Relaxed point defects in MoTe2O7 (P21/c)

Each is one defect in a periodic cell, named by the atoms that it adds and removes. Nearby atoms may have rearranged, and its site needn't be the most stable one. Unless it was free, the lattice is the bulk crystal's, which may come from another functional.

One interstitial Co atom (CoMo12O84Te24, charge +3), loosely relaxed in r2SCAN+rVV10:
121
Lattice="4.2332 -8.5802 0.0003 8.4665 8.5802 0.0007 -1.4217 0 15.7967" pbc="T T T"
O 4.27 -0.977 0.797
O 8.592 -0.888 0.822
O 8.506 7.621 0.786
Mo 4.466 -7.405 1.108
O 4.186 -5.723 1.119
Mo 4.541 1.077 1.143
Mo 8.979 1.159 1.112
O 8.601 2.832 1.074
O 10.714 1.044 1.17
O 2.016 1.038 1.348
O 6.239 1.092 1.256
O 4.069 2.741 1.322
Te 1.254 -2.518 1.643
Te 5.491 -2.672 1.672
Te 9.813 -2.512 1.671
O 8.019 -3.04 2.206
O 3.748 -3.105 2.273
O 7.97 5.575 2.29
O 5.937 -4.202 2.884
O 1.743 -1.259 2.929
O 8.495 0.885 2.94
O 5.884 4.47 2.888
O 5.856 -1.401 3.013
O 3.907 0.544 3.048
O 10.063 4.588 3.036
O 4.32 -7.794 3.1
O 10.102 -1.337 3.091
Co 1.971 0.591 3.237
Te 7.742 -4.613 3.414
Te 7.62 3.923 3.501
Te 3.3 -4.63 3.585
Te 8.678 -0.389 4.341
Te 4.623 -0.631 4.425
O 2.127 2.328 4.363
Te 8.206 8.085 4.736
O 6.286 0.175 4.825
O 6.243 2.916 4.767
O 7.672 -3.415 4.918
O 10.435 2.94 4.858
O 7.81 5.141 4.946
O 3.585 -3.383 4.991
O 1.781 -0.067 4.992
O 10.441 0.164 5.003
O 8.368 1.209 5.601
O 4.148 0.994 5.707
O 4.002 -7.445 5.803
Te 2.402 1.588 6.119
Te 6.592 1.716 6.142
Te 10.729 1.86 6.335
O 7.859 7.16 6.646
O 5.691 5.406 6.745
O 1.375 -3.288 6.804
Mo 3.078 -3.103 6.83
O 5.564 -3.112 6.793
Mo 7.285 -3.104 6.757
O 7.732 -1.44 6.786
Mo 7.39 5.413 6.794
O 3.337 -1.414 6.943
O 3.39 3.349 6.958
O 3.462 -5.23 7.084
O 7.723 3.371 7.05
O 7.783 -3.378 8.596
O 7.768 5.248 8.627
O 3.549 -3.386 8.68
O 3.512 1.443 8.807
O 5.596 3.188 8.843
O 3.564 -7.095 8.89
O 7.796 1.464 8.886
Mo 3.885 3.12 8.886
Mo 3.957 -5.423 9.013
O 5.665 -5.355 8.968
Mo 8.139 3.142 8.972
O 9.848 3.225 8.982
Te 8.924 -1.651 9.578
Te 0.508 -1.575 9.622
Te 4.692 -1.624 9.608
O 7.176 7.423 10.137
O 2.916 -1.178 10.187
O 7.153 -1.216 10.158
O 3.51 -5.158 10.838
O 3.523 3.39 10.759
O 7.676 3.442 10.797
O 0.811 -2.896 10.898
O 5.055 -2.909 10.912
O 9.285 -0.169 10.898
O 0.833 -0.102 10.912
O 5.059 -0.133 10.896
O 5.085 5.636 10.863
Te 2.579 0.446 11.5
Te 6.806 0.391 11.485
Te 11.019 0.424 11.451
Te 3.753 -3.849 12.211
Te 3.786 4.667 12.152
Te 7.951 4.727 12.177
O 1.241 -4.402 12.747
O 5.491 -4.39 12.805
O 5.521 1.344 12.812
O 1.265 1.401 12.797
O 9.724 1.382 12.778
O 5.513 4.109 12.753
O 7.076 -0.881 12.878
O 2.86 -0.818 12.895
O 7.106 7.755 12.861
O 3.378 -5.452 13.522
O 3.395 3.095 13.51
O 7.646 3.115 13.513
Te 10.04 2.72 14.032
Te 5.879 2.646 14.092
Te 1.611 2.707 14.078
O 2.761 -2.847 14.738
Mo 2.403 -1.169 14.72
O 0.688 -1.082 14.726
Mo 6.662 -1.144 14.728
O 9.187 -1.037 14.696
O 6.969 5.726 14.727
Mo 6.66 7.409 14.684
O 7.027 -2.817 14.835
O 4.952 -1.061 14.768
O 2.799 -7.611 15.086
O 2.742 0.967 15.105
O 7.037 0.96 15.067

One interstitial Co atom (CoMo12O84Te24, charge +1, atomic moments summing to 2 μB), loosely relaxed in r2SCAN+rVV10:
121
Lattice="4.2332 -8.5802 0.0003 8.4665 8.5802 0.0007 -1.4217 0 15.7967" pbc="T T T"
Co 4.233 -4.285 0.008
O 4.315 -0.878 0.81
O 8.522 -0.923 0.794
O 8.497 7.638 0.785
O 4.367 -5.791 0.96
O 8.547 2.856 1.02
Mo 4.656 -7.557 1.091
O 2.119 0.965 1.099
O 6.376 1.13 1.13
O 10.614 1.09 1.084
Mo 8.899 1.175 1.086
O 4.221 2.822 1.055
Mo 4.665 1.159 1.152
Te 1.2 -2.632 1.699
Te 5.564 -2.564 1.736
Te 9.687 -2.609 1.709
O 3.744 -3.2 2.059
O 7.924 -3.062 2.305
O 7.907 5.489 2.271
O 4.209 -7.73 2.943
O 8.469 0.886 2.937
O 5.837 -4.129 2.971
O 1.578 -1.379 3.032
O 10.048 -1.355 3.041
O 4.228 0.89 2.987
O 5.805 4.442 2.988
O 10.069 4.442 2.974
O 5.763 -1.372 3.146
Te 3.319 -4.707 3.581
Te 7.556 -4.683 3.607
Te 7.529 3.888 3.589
Te 8.734 -0.382 4.334
Te 0.268 -0.406 4.355
Te 4.467 -0.371 4.409
O 6.22 -5.648 4.866
O 3.575 -3.388 4.923
O 1.998 0.17 4.917
O 10.469 0.155 4.923
O 6.228 2.925 4.878
O 10.484 2.922 4.861
O 7.793 -3.4 4.991
O 6.217 0.169 4.959
O 7.786 5.174 4.968
O 4.13 -7.378 5.642
O 8.368 1.219 5.639
O 4.113 1.232 5.681
Te 2.337 1.695 6.227
Te 6.603 1.681 6.226
Te 10.83 1.669 6.21
O 1.425 -3.211 6.788
O 5.607 -3.207 6.814
Mo 3.134 -3.127 6.802
Mo 7.321 -3.116 6.828
O 5.639 5.4 6.832
Mo 7.351 5.463 6.817
O 3.491 -1.446 6.869
O 7.68 -1.438 6.905
O 7.741 7.138 6.881
O 3.495 -5.216 7.113
O 3.453 3.37 7.117
O 7.734 3.379 7.111
O 3.55 -3.354 8.695
O 7.779 -3.369 8.698
O 7.826 5.221 8.691
O 3.553 -7.125 8.938
O 7.832 1.449 8.905
O 3.542 1.452 8.926
Mo 3.911 -5.443 9.005
O 5.62 -5.361 9.02
Mo 3.93 3.127 8.991
Mo 8.191 3.127 8.981
O 5.642 3.191 8.976
O 9.905 3.218 8.995
Te 0.476 -1.685 9.581
Te 4.68 -1.659 9.598
Te 8.909 -1.67 9.583
O 7.165 7.358 10.127
O 2.915 -1.192 10.167
O 7.144 -1.209 10.169
O 3.495 3.415 10.84
O 7.72 3.412 10.819
O 3.47 -5.181 10.885
O 0.826 -2.921 10.943
O 5.027 -2.913 10.946
O 0.813 -0.16 10.891
O 9.295 -0.159 10.852
O 5.043 -0.145 10.886
O 5.052 5.665 10.93
Te 11.045 0.382 11.401
Te 2.543 0.417 11.453
Te 6.778 0.392 11.474
Te 3.727 -3.864 12.228
Te 3.752 4.701 12.218
Te 7.958 4.694 12.204
O 9.75 1.383 12.665
O 1.21 -4.44 12.839
O 5.444 -4.432 12.833
O 1.234 1.388 12.778
O 5.466 1.365 12.768
O 5.476 4.147 12.82
O 7.052 7.7 12.822
O 7.044 -0.876 12.87
O 2.837 -0.84 12.865
O 3.373 3.1 13.537
O 7.591 3.073 13.506
O 3.303 -5.371 13.748
Te 1.613 2.644 14.109
Te 5.827 2.619 14.101
Te 9.95 2.575 14.074
Mo 6.615 -1.165 14.722
O 4.9 -1.078 14.726
O 9.136 -1.118 14.677
O 0.694 -0.958 14.71
Mo 2.391 -1.014 14.718
Mo 6.614 7.431 14.656
O 2.682 -2.779 14.849
O 6.965 -2.846 14.789
O 7.057 5.769 14.754
O 2.732 -7.692 14.999
O 6.992 0.934 15.014
O 2.781 0.952 15.024

One interstitial Co atom (CoMo12O84Te24, charge -1, atomic moments summing to 1.9 μB), loosely relaxed in r2SCAN+rVV10:
121
Lattice="4.2332 -8.5802 0.0003 8.4665 8.5802 0.0007 -1.4217 0 15.7967" pbc="T T T"
Co 4.147 -4.246 0.121
O 4.304 -0.906 0.779
O 8.536 -0.932 0.792
O 8.514 7.633 0.802
O 4.278 2.847 1.02
O 8.449 2.845 1.031
Mo 4.748 -7.535 1.116
O 4.401 -5.747 1.068
O 2.234 0.993 1.137
O 6.341 1.062 1.1
O 10.562 1.126 1.091
Mo 4.626 1.161 1.124
Mo 8.853 1.169 1.088
Te 5.49 -2.561 1.619
Te 1.199 -2.615 1.695
Te 9.697 -2.613 1.721
O 3.673 -3.156 2.122
O 7.932 -3.066 2.289
O 7.904 5.487 2.279
O 8.436 0.868 2.946
O 4.215 -7.656 3.01
O 5.804 -4.083 2.976
O 1.568 -1.373 3.041
O 4.236 0.901 2.98
O 5.814 4.432 2.99
O 10.051 4.428 2.969
O 5.703 -1.384 3.104
O 10.051 -1.359 3.053
Te 3.328 -4.694 3.547
Te 7.512 -4.664 3.567
Te 7.545 3.888 3.582
Te 0.25 -0.377 4.345
Te 8.724 -0.387 4.346
Te 4.469 -0.401 4.354
O 6.211 -5.632 4.875
O 3.543 -3.375 4.923
O 1.992 0.182 4.92
O 10.455 0.16 4.939
O 6.223 2.915 4.867
O 10.479 2.926 4.863
O 7.803 -3.406 4.977
O 6.209 0.137 4.956
O 7.788 5.164 4.975
O 8.345 1.207 5.643
O 4.123 -7.387 5.699
O 4.124 1.232 5.67
Te 2.353 1.694 6.207
Te 6.571 1.663 6.207
Te 10.825 1.689 6.217
O 1.401 -3.197 6.801
O 5.64 -3.197 6.806
Mo 3.113 -3.131 6.783
Mo 7.354 -3.116 6.816
O 5.625 5.374 6.821
Mo 7.339 5.449 6.821
O 3.489 -1.453 6.883
O 7.723 -1.435 6.892
O 7.706 7.127 6.897
O 3.488 -5.196 7.103
O 3.481 3.379 7.118
O 7.718 3.368 7.116
O 3.567 -3.36 8.683
O 7.798 -3.356 8.695
O 7.8 5.213 8.694
O 3.576 -7.103 8.899
O 7.794 1.448 8.921
O 3.573 1.462 8.916
Mo 3.944 -5.426 8.997
O 5.657 -5.355 8.994
Mo 3.941 3.141 8.991
Mo 8.166 3.128 8.991
O 5.655 3.217 8.992
O 9.881 3.206 8.991
Te 0.454 -1.67 9.599
Te 4.686 -1.681 9.586
Te 8.939 -1.659 9.602
O 2.923 -1.197 10.126
O 7.152 7.382 10.132
O 7.164 -1.203 10.164
O 3.5 -5.173 10.85
O 3.493 3.421 10.837
O 7.726 3.415 10.835
O 0.827 -2.92 10.937
O 5.039 -2.925 10.932
O 0.824 -0.152 10.878
O 5.056 -0.162 10.881
O 9.29 -0.133 10.865
O 5.062 5.672 10.94
Te 2.566 0.385 11.463
Te 6.788 0.388 11.465
Te 11.021 0.425 11.464
Te 3.744 4.694 12.234
Te 8.004 4.674 12.245
Te 3.741 -3.897 12.25
O 9.77 1.377 12.731
O 1.256 -4.473 12.821
O 5.483 -4.43 12.824
O 2.817 -0.919 12.819
O 1.262 1.38 12.761
O 5.468 1.363 12.76
O 5.478 4.145 12.815
O 7.054 7.702 12.823
O 7.069 -0.874 12.86
O 3.384 3.099 13.538
O 7.599 3.074 13.529
O 3.387 -5.485 13.571
Te 1.621 2.618 14.114
Te 5.834 2.615 14.092
Te 10.072 2.586 14.173
O 4.944 -1.171 14.708
Mo 6.658 -1.179 14.718
O 9.176 -1.053 14.702
Mo 2.292 -1.039 14.694
O 0.574 -0.909 14.677
Mo 6.659 7.44 14.686
O 7.089 -2.849 14.768
O 7.027 5.757 14.769
O 2.493 -2.815 14.885
O 2.745 -7.634 15.021
O 6.966 0.923 15.011
O 2.756 0.961 15

One interstitial Co atom (CoMo12O84Te24, atomic moments summing to 1.1 μB), loosely relaxed in r2SCAN+rVV10:
121
Lattice="4.2332 -8.5802 0.0003 8.4665 8.5802 0.0007 -1.4217 0 15.7967" pbc="T T T"
O 4.328 -0.892 0.828
O 8.517 -0.917 0.793
O 8.5 7.628 0.778
O 4.295 -5.762 0.948
O 4.222 2.842 1.046
O 8.571 2.859 1.017
Mo 4.681 -7.555 1.085
O 2.152 1.008 1.091
O 10.601 1.05 1.094
Mo 4.651 1.177 1.147
O 6.367 1.151 1.127
Mo 8.894 1.171 1.097
Te 1.204 -2.626 1.694
Te 9.673 -2.602 1.712
Te 5.501 -2.517 1.703
O 3.706 -3.108 2.162
O 7.916 -3.051 2.306
O 7.906 5.487 2.264
O 8.455 0.889 2.947
O 4.213 -7.657 2.977
O 5.806 -4.084 2.994
O 1.56 -1.357 3.016
O 10.045 -1.349 3.04
O 4.228 0.912 2.99
O 5.804 4.445 2.986
O 10.067 4.45 2.976
O 5.774 -1.331 3.119
Te 3.342 -4.675 3.546
Te 7.52 -4.662 3.588
Te 7.532 3.901 3.582
Te 0.254 -0.376 4.333
Te 8.736 -0.375 4.346
Te 4.469 -0.365 4.396
O 6.205 -5.633 4.874
O 3.569 -3.385 4.937
O 1.998 0.183 4.904
O 10.469 0.164 4.927
O 6.231 2.927 4.875
O 10.502 2.925 4.854
O 7.787 -3.396 4.99
O 6.214 0.164 4.973
O 7.78 5.184 4.966
O 8.363 1.219 5.649
O 4.136 -7.383 5.676
O 4.111 1.236 5.677
Te 2.328 1.691 6.213
Te 6.598 1.687 6.225
Te 10.838 1.696 6.216
O 1.413 -3.221 6.787
O 5.599 -3.203 6.814
Mo 3.124 -3.136 6.793
Mo 7.313 -3.123 6.825
O 5.642 5.391 6.839
Mo 7.355 5.459 6.82
O 3.475 -1.453 6.887
O 7.683 -1.446 6.917
O 7.736 7.133 6.902
O 3.49 -5.213 7.122
O 3.449 3.38 7.12
O 7.736 3.378 7.113
O 3.547 -3.361 8.701
O 7.768 -3.368 8.705
O 7.83 5.211 8.697
O 3.553 -7.125 8.937
O 3.532 1.461 8.915
O 7.826 1.452 8.901
Mo 3.908 -5.442 9.028
O 5.618 -5.359 9.032
Mo 3.921 3.133 8.995
Mo 8.195 3.13 8.988
O 5.634 3.193 8.981
O 9.909 3.214 9.003
Te 0.493 -1.694 9.596
Te 4.675 -1.685 9.586
Te 8.909 -1.68 9.581
O 2.912 -1.175 10.12
O 7.174 7.343 10.137
O 7.148 -1.209 10.163
O 9.303 -0.16 10.836
O 3.49 3.411 10.848
O 7.725 3.407 10.823
O 3.473 -5.2 10.895
O 0.851 -2.939 10.945
O 0.817 -0.173 10.898
O 5.044 -0.144 10.867
O 5.045 5.661 10.932
O 5.007 -2.906 10.962
Te 11.056 0.357 11.406
Te 2.558 0.4 11.459
Te 6.776 0.391 11.46
Te 3.747 4.699 12.227
Te 7.986 4.674 12.227
Te 3.7 -3.876 12.256
O 9.746 1.349 12.681
O 1.228 -4.483 12.844
O 5.43 -4.438 12.842
O 2.848 -0.897 12.812
O 1.246 1.373 12.79
O 5.46 1.364 12.761
O 5.471 4.15 12.827
O 7.05 7.667 12.819
O 7.05 -0.874 12.862
O 3.37 3.108 13.546
O 7.585 3.062 13.5
O 3.314 -5.4 13.753
Te 9.961 2.507 14.12
Te 1.611 2.634 14.116
Te 5.829 2.608 14.1
O 9.135 -1.153 14.678
Mo 6.612 -1.147 14.716
O 0.701 -1.044 14.696
Mo 2.402 -1.021 14.706
O 4.91 -0.984 14.717
Mo 6.618 7.405 14.662
O 2.853 -2.79 14.793
O 6.898 -2.84 14.797
O 7.058 5.74 14.762
O 2.716 -7.697 14.974
O 7 0.945 15.011
O 2.78 0.955 15.027
Co 2.929 -4.34 15.675

One interstitial Co atom (CoMo12O84Te24, charge +2, atomic moments summing to 2.9 μB), loosely relaxed in r2SCAN+rVV10:
121
Lattice="4.2332 -8.5802 0.0003 8.4665 8.5802 0.0007 -1.4217 0 15.7967" pbc="T T T"
O 4.286 -0.962 0.788
O 8.548 -0.916 0.809
O 8.495 7.612 0.766
O 8.583 2.83 1.032
Mo 4.477 -7.424 1.055
O 4.187 -5.742 1.079
O 10.66 1.036 1.114
O 2.04 1.058 1.053
Mo 4.654 1.109 1.065
Mo 8.934 1.152 1.089
O 6.359 1.093 1.166
O 4.204 2.767 1.165
Te 1.201 -2.639 1.645
Te 5.457 -2.655 1.687
Te 9.708 -2.579 1.705
O 3.698 -3.115 2.25
O 7.931 -3.055 2.27
O 7.906 5.498 2.261
Co 2.024 0.477 2.949
O 8.488 0.88 2.938
O 4.263 -7.773 3.025
O 5.841 -4.163 2.962
O 1.645 -1.414 2.963
O 5.818 -1.382 3.022
O 4.028 0.678 2.959
O 5.81 4.458 2.967
O 10.035 4.455 2.974
O 10.064 -1.353 3.075
Te 7.602 -4.649 3.546
Te 7.548 3.892 3.532
Te 3.295 -4.653 3.579
Te 8.711 -0.389 4.332
Te 4.583 -0.527 4.396
O 6.267 -5.825 4.741
Te -0.142 -0.4 4.671
O 6.212 2.917 4.825
O 6.27 0.169 4.87
O 10.416 2.961 4.876
O 7.808 5.137 4.948
O 3.561 -3.378 4.969
O 7.752 -3.402 4.97
O 1.794 0.068 4.985
O 10.452 0.193 4.972
O 4.123 1.104 5.64
O 8.363 1.219 5.62
O 4.003 -7.387 5.783
Te 2.387 1.641 6.203
Te 6.596 1.708 6.185
Te 10.704 1.842 6.321
O 7.845 7.168 6.678
O 1.398 -3.233 6.811
O 5.593 -3.182 6.81
Mo 3.104 -3.1 6.818
Mo 7.31 -3.116 6.813
O 5.687 5.435 6.777
Mo 7.392 5.45 6.79
O 3.428 -1.416 6.912
O 7.696 -1.441 6.857
O 3.442 -5.22 7.098
O 3.461 3.353 7.066
O 7.714 3.377 7.072
O 7.794 5.259 8.635
O 3.571 -3.375 8.679
O 7.799 -3.369 8.66
O 3.544 -7.1 8.896
O 3.591 1.448 8.887
O 7.814 1.469 8.894
O 5.659 3.22 8.93
Mo 3.946 -5.429 9.01
O 5.656 -5.381 8.977
Mo 3.946 3.129 8.957
Mo 8.147 3.151 8.981
O 9.856 3.244 8.988
Te 8.939 -1.655 9.593
Te 0.502 -1.597 9.609
Te 4.709 -1.648 9.608
O 7.18 7.416 10.14
O 2.933 -1.187 10.168
O 7.168 -1.21 10.164
O 3.506 -5.161 10.841
O 3.521 3.409 10.808
O 7.699 3.446 10.812
O 0.824 -2.893 10.907
O 5.065 -2.921 10.925
O 5.069 -0.151 10.901
O 9.297 -0.154 10.888
O 0.847 -0.11 10.894
O 5.091 5.655 10.905
Te 2.594 0.42 11.484
Te 6.811 0.387 11.484
Te 11.029 0.417 11.46
Te 3.761 -3.87 12.226
Te 3.789 4.686 12.199
Te 7.974 4.725 12.196
O 9.716 1.391 12.747
O 1.258 -4.408 12.761
O 5.5 -4.417 12.813
O 1.284 1.385 12.783
O 5.517 1.356 12.791
O 5.52 4.122 12.778
O 2.856 -0.861 12.868
O 7.074 -0.889 12.873
O 7.081 7.732 12.857
O 3.386 -5.477 13.526
O 3.41 3.101 13.529
O 7.652 3.105 13.513
Te 10.05 2.686 14.043
Te 5.887 2.635 14.092
Te 1.631 2.671 14.083
O 2.772 -2.86 14.749
Mo 2.414 -1.18 14.705
Mo 6.651 -1.171 14.722
O 0.702 -1.088 14.708
O 4.94 -1.084 14.737
O 9.151 -1.101 14.692
O 6.987 5.711 14.718
Mo 6.629 7.388 14.687
O 7.001 -2.85 14.814
O 2.717 -7.638 15.019
O 2.825 0.933 15.029
O 7.029 0.935 15.031

One interstitial Co atom (CoMo12O84Te24, charge +4, atomic moments summing to 1 μB), loosely relaxed in r2SCAN+rVV10:
121
Lattice="4.2332 -8.5802 0.0003 8.4665 8.5802 0.0007 -1.4217 0 15.7967" pbc="T T T"
O 4.269 -0.975 0.81
O 8.611 -0.888 0.831
O 8.525 7.604 0.788
Mo 4.445 -7.392 1.08
O 4.207 -5.707 1.104
Mo 9.017 1.156 1.116
O 8.653 2.829 1.076
O 10.764 1.023 1.198
Mo 4.53 1.069 1.153
O 6.224 1.111 1.275
O 1.988 1.009 1.407
O 4.021 2.72 1.407
Te 1.224 -2.546 1.617
Te 5.478 -2.682 1.683
Te 9.819 -2.496 1.657
O 8.021 -3.052 2.175
O 3.735 -3.086 2.299
O 7.957 5.571 2.285
O 5.944 -4.204 2.904
O 1.751 -1.268 2.925
O 8.505 0.888 2.932
O 5.87 4.469 2.886
O 5.864 -1.397 3.008
O 10.046 4.592 3.039
O 4.364 -7.797 3.128
O 10.097 -1.343 3.097
O 3.879 0.493 3.077
Co 1.958 0.521 3.273
Te 7.77 -4.585 3.397
Te 7.598 3.903 3.51
Te 3.28 -4.622 3.603
Te 8.667 -0.386 4.341
O 2.138 2.195 4.301
Te 4.656 -0.664 4.451
O 6.303 0.18 4.818
O 6.238 2.911 4.769
Te 8.153 8.065 4.791
O 7.683 -3.371 4.899
O 10.43 2.941 4.864
O 7.808 5.128 4.944
O 3.559 -3.37 5
O 1.777 -0.135 5.013
O 10.439 0.162 5.012
O 8.375 1.218 5.593
O 4.168 0.973 5.722
O 3.998 -7.449 5.819
Te 2.428 1.561 6.135
Te 6.603 1.716 6.151
Te 10.732 1.881 6.357
O 7.851 7.167 6.624
Mo 7.282 -3.088 6.737
O 5.691 5.39 6.734
O 1.357 -3.283 6.817
Mo 3.059 -3.089 6.84
O 5.56 -3.077 6.771
O 7.742 -1.427 6.782
Mo 7.386 5.396 6.796
O 3.358 3.336 6.913
O 3.311 -1.4 6.955
O 7.724 3.366 7.042
O 3.458 -5.22 7.081
O 7.781 -3.394 8.565
O 7.747 5.245 8.615
O 3.546 -3.379 8.678
O 3.488 1.444 8.763
O 5.578 3.177 8.813
O 3.571 -7.084 8.883
O 7.802 1.465 8.88
Mo 3.868 3.121 8.869
Mo 3.962 -5.412 9.015
O 5.668 -5.34 8.963
Mo 8.14 3.142 8.971
O 9.847 3.23 8.982
Te 4.694 -1.608 9.605
Te 8.93 -1.645 9.576
Te 0.525 -1.547 9.625
O 7.184 7.433 10.132
O 2.916 -1.166 10.193
O 7.156 -1.219 10.156
O 3.53 3.383 10.744
O 3.51 -5.149 10.835
O 7.665 3.445 10.788
O 5.091 5.629 10.849
O 0.805 -2.891 10.882
O 5.055 -2.899 10.902
O 9.288 -0.172 10.897
O 0.837 -0.09 10.921
O 5.062 -0.124 10.895
Te 11.021 0.43 11.448
Te 6.811 0.39 11.486
Te 2.585 0.459 11.51
Te 3.789 4.666 12.138
Te 3.752 -3.831 12.199
Te 7.939 4.742 12.156
O 1.234 -4.381 12.73
O 5.515 4.107 12.745
O 5.49 -4.373 12.794
O 5.532 1.34 12.823
O 1.265 1.409 12.805
O 9.724 1.389 12.77
O 7.079 -0.881 12.881
O 2.865 -0.804 12.906
O 7.111 7.755 12.856
O 3.37 -5.433 13.511
O 3.391 3.1 13.501
O 7.652 3.124 13.503
Te 10.021 2.749 14.005
Te 1.6 2.736 14.067
Te 5.884 2.656 14.088
O 2.753 -2.842 14.744
Mo 2.405 -1.165 14.726
O 0.69 -1.076 14.73
Mo 6.664 -1.138 14.729
O 9.21 -1.038 14.7
O 6.982 5.713 14.727
Mo 6.681 7.398 14.676
O 7.03 -2.809 14.842
O 4.954 -1.054 14.783
O 2.832 -7.616 15.079
O 2.742 0.982 15.129
O 7.063 0.958 15.083
